Relaxed structures: PbTe

In PbTe, one Pb atom in 16 was replaced by Na or Sn. All runs used one cell of 32 atoms, in which the atoms and the lattice relaxed.

Na substituting for Pb in PbTe (Fm-3m), 1 in 16, relaxed in r2SCAN (VASP):
{"group": "R-3m", "cell": {"a": 18.414, "c": 11.277}, "sites": [["Na", "3b", 0, 0, 0.5], ["Pb", "9d", 0, 0.5, 0.5], ["Pb", "18g", 0, 0.2483, 0.5], ["Pb", "18h", 0.0827, 0.1655, 0.169], ["Te", "3a", 0, 0, 0], ["Te", "9e", 0, 0.5, 0], ["Te", "18f", 0, 0.25, 0], ["Te", "18h", 0.0834, 0.1668, 0.6667]]}

Na substituting for Pb in PbTe (Fm-3m), 1 in 16, relaxed in PBEsol (VASP):
{"group": "R-3m", "cell": {"a": 18.164, "c": 11.123}, "sites": [["Na", "3b", 0, 0, 0.5], ["Pb", "9d", 0, 0.5, 0.5], ["Pb", "18g", 0, 0.2484, 0.5], ["Pb", "18h", 0.0829, 0.1657, 0.1686], ["Te", "3a", 0, 0, 0], ["Te", "9e", 0, 0.5, 0], ["Te", "18f", 0, 0.25, 0], ["Te", "18h", 0.0835, 0.167, 0.6669]]}

Sn substituting for Pb in PbTe (Fm-3m), 1 in 16, relaxed in r2SCAN (VASP):
{"group": "Im-3m", "cell": {"a": 13.055}, "sites": [["Pb", "6b", 0, 0, 0.5], ["Pb", "24h", 0, 0.2498, 0.2498], ["Sn", "2a", 0, 0, 0], ["Te", "8c", 0.25, 0.25, 0.25], ["Te", "12d", 0, 0.25, 0.5], ["Te", "12e", 0, 0, 0.2471]]}

Sn substituting for Pb in PbTe (Fm-3m), 1 in 16, relaxed in PBEsol (VASP):
{"group": "Im-3m", "cell": {"a": 12.873}, "sites": [["Pb", "6b", 0, 0, 0.5], ["Pb", "24h", 0, 0.2498, 0.2498], ["Sn", "2a", 0, 0, 0], ["Te", "8c", 0.25, 0.25, 0.25], ["Te", "12d", 0, 0.25, 0.5], ["Te", "12e", 0, 0, 0.247]]}
